Relaxed structures from a DFT study of the aqueous oxidation of the Si-H bond of Si(OSiH3)3-H (a cluster model of silicon's native oxide) by H2O2 with F⁻; 3 further explicit waters, its parts already together, multistep oxidation

They can include metastable forms and fragments. Learned potentials proposed many of the starting structures.

The reactants' complex (1 F, 18 H, 8 O and 4 Si atoms, charge -1, singlet), relaxed in B3LYP-D4 in a continuum of water:
31
pbc="F F F"
Si -0.932 -2.115 2.211
O -1.002 -0.526 1.742
Si -0.138 0.849 1.604
O -0.715 1.672 0.341
Si -1.174 3.015 -0.49
O 1.427 0.498 1.296
Si 2.832 -0.149 1.893
H -0.247 1.634 2.841
O 0.597 -2.231 -0.77
O 1.696 -2.063 -1.695
F -1.39 -1.418 -2.129
O 1.915 0.638 -1.63
O -3.156 -0.536 -0.407
O -0.299 0.647 -3.205
H 0.476 -2.493 2.474
H -1.727 -2.266 3.452
H -1.51 -2.954 1.142
H 0.007 3.602 -1.165
H -2.185 2.621 -1.496
H -1.756 4.003 0.45
H 2.716 -0.307 3.362
H 3.936 0.779 1.562
H 3.064 -1.464 1.257
H -0.203 -1.936 -1.313
H 1.865 -1.081 -1.657
H 1.66 0.818 -0.709
H 1.094 0.785 -2.164
H -2.613 -0.357 0.377
H -2.499 -0.875 -1.072
H -0.961 1.348 -3.291
H -0.781 -0.137 -2.81

The products' complex (1 F, 18 H, 8 O and 4 Si atoms, charge -1, singlet), relaxed in B3LYP-D4 in a continuum of water:
31
pbc="F F F"
Si 1.943 2.645 -0.968
O 0.487 1.879 -0.859
Si -0.338 0.562 -0.405
O -1.539 0.292 -1.478
Si -2.075 0.775 -2.971
O 0.657 -0.737 -0.44
Si 0.82 -2.204 -1.198
H 2.001 -0.608 1.056
O -0.913 0.798 1.085
O 2.374 -0.58 1.955
F -1.909 -1.163 2.17
O -3.204 -1.861 -0.03
O 0.342 -2.473 2.737
O 1.022 1.683 2.87
H 1.866 3.61 -2.087
H 2.217 3.362 0.3
H 3.014 1.652 -1.222
H -3.168 -0.144 -3.357
H -0.965 0.694 -3.949
H -2.576 2.166 -2.896
H 2.128 -2.757 -0.786
H 0.783 -2.009 -2.666
H -0.274 -3.111 -0.787
H -1.347 -0.008 1.573
H 2.002 0.25 2.333
H -2.814 -1.231 -0.658
H -2.752 -1.65 0.826
H 1.055 -1.838 2.52
H -0.496 -1.993 2.525
H 0.272 1.479 2.265
H 1.388 2.518 2.541

An intermediate (1 F, 18 H, 8 O and 4 Si atoms, charge -1, singlet), relaxed in B3LYP-D4 in a continuum of water:
31
pbc="F F F"
Si 0.272 -2.993 -1.046
O -0.113 -1.402 -1.125
Si 0.726 0.03 -0.574
O 0.204 -0.185 1.015
Si 0.67 0.508 2.445
O 2.24 -0.586 -0.895
Si 3.789 -0.051 -0.763
H -0.008 0.856 -1.549
O -2.79 0.02 1.934
O -2.305 -1.195 1.324
F 1.484 1.601 -0.043
O -2.506 -0.482 -2.093
O -2.883 1.572 -0.233
O -0.67 3.3 -0.058
H 1.246 -3.378 -2.101
H -0.971 -3.778 -1.255
H 0.847 -3.358 0.275
H 2.142 0.473 2.602
H 0.059 -0.31 3.519
H 0.186 1.902 2.573
H 4.145 0.271 0.641
H 4.031 1.14 -1.614
H 4.664 -1.154 -1.231
H -2.865 0.64 1.148
H -1.354 -0.973 1.155
H -3.194 -1.137 -1.903
H -1.667 -0.892 -1.767
H -2.727 0.905 -0.944
H -2.088 2.153 -0.221
H -0.725 3.726 0.81
H 0.16 2.777 -0.026

An intermediate (1 F, 18 H, 8 O and 4 Si atoms, charge -1, singlet), relaxed in B3LYP-D4 in a continuum of water:
31
pbc="F F F"
Si 1.095 -3.732 0.598
O 0.1 -2.528 0.122
Si 0.398 -0.861 -0.275
O -0.697 -0.269 0.857
Si -1.238 -0.968 2.255
O 1.97 -0.914 0.257
Si 3.371 -0.134 0.568
H -0.019 -1.046 -1.686
O 0.643 0.88 -0.942
O 1.177 1.887 -0.059
F -0.065 1.887 -2.956
O -2.744 1.413 -0.09
O -2.742 1.508 -2.856
O -0.987 3.361 0.592
H 1.712 -3.482 1.927
H 0.289 -4.977 0.7
H 2.191 -3.976 -0.378
H -0.119 -1.539 3.041
H -2.247 -2.021 1.99
H -1.878 0.115 3.041
H 3.275 0.677 1.806
H 3.799 0.727 -0.561
H 4.411 -1.175 0.776
H 0.262 1.427 -2.043
H 0.369 2.414 0.198
H -2.785 1.397 -1.076
H -2.041 0.771 0.146
H -2.949 0.661 -3.28
H -1.775 1.63 -2.988
H -1.719 2.746 0.322
H -1.056 4.12 -0.007
